Relaxed crystal structures

HfTaSe (P4/nmm), relaxed in rev-vdW-DF2:
{"group": "P4/nmm", "origin": 2, "cell": {"a": 3.487, "c": 9.727}, "sites": [["Hf", "2c", 0.25, 0.25, 0.254], ["Ta", "2c", 0.25, 0.25, 0.9266], ["Se", "2c", 0.25, 0.25, 0.6319]]}

TaHSe (P-3m1), relaxed in rev-vdW-DF2:
{"group": "P-3m1", "cell": {"a": 3.292, "c": 9.364}, "sites": [["Ta", "2d", "1/3", "2/3", 0.1379], ["H", "2c", 0, 0, 0.1004], ["Se", "2d", "1/3", "2/3", 0.6735]]}

TaHSe (R-3m), relaxed in rev-vdW-DF2:
{"group": "R-3m", "cell": {"a": 3.275, "c": 28.218}, "sites": [["Ta", "6c", 0, 0, 0.2853], ["H", "6c", 0, 0, 0.3564], ["Se", "6c", 0, 0, 0.1097]]}

TaBSe (R-3m), relaxed in rev-vdW-DF2:
{"group": "R-3m", "cell": {"a": 3.241, "c": 29.691}, "sites": [["Ta", "6c", 0, 0, 0.0524], ["B", "6c", 0, 0, 0.3337], ["Se", "6c", 0, 0, 0.2203]]}

Ta3NbSe2 (P4mm), relaxed in rev-vdW-DF2:
{"group": "P4mm", "cell": {"a": 3.379, "c": 9.895}, "sites": [["Ta", "1a", 0, 0, 0], ["Ta", "1a", 0, 0, 0.3172], ["Ta", "1b", 0.5, 0.5, 0.1531], ["Nb", "1b", 0.5, 0.5, 0.832], ["Se", "1a", 0, 0, 0.7124], ["Se", "1b", 0.5, 0.5, 0.4421]]}

Ta4SeS (P4/nmm), relaxed in rev-vdW-DF2:
{"group": "P4/nmm", "origin": 2, "cell": {"a": 3.346, "c": 19.196}, "sites": [["S", "2c", 0.25, 0.25, 0.0597], ["Ta", "2c", 0.25, 0.25, 0.8902], ["Ta", "2c", 0.25, 0.25, 0.1989], ["Ta", "2c", 0.25, 0.25, 0.7218], ["Ta", "2c", 0.25, 0.25, 0.363], ["Se", "2c", 0.25, 0.25, 0.5716]]}
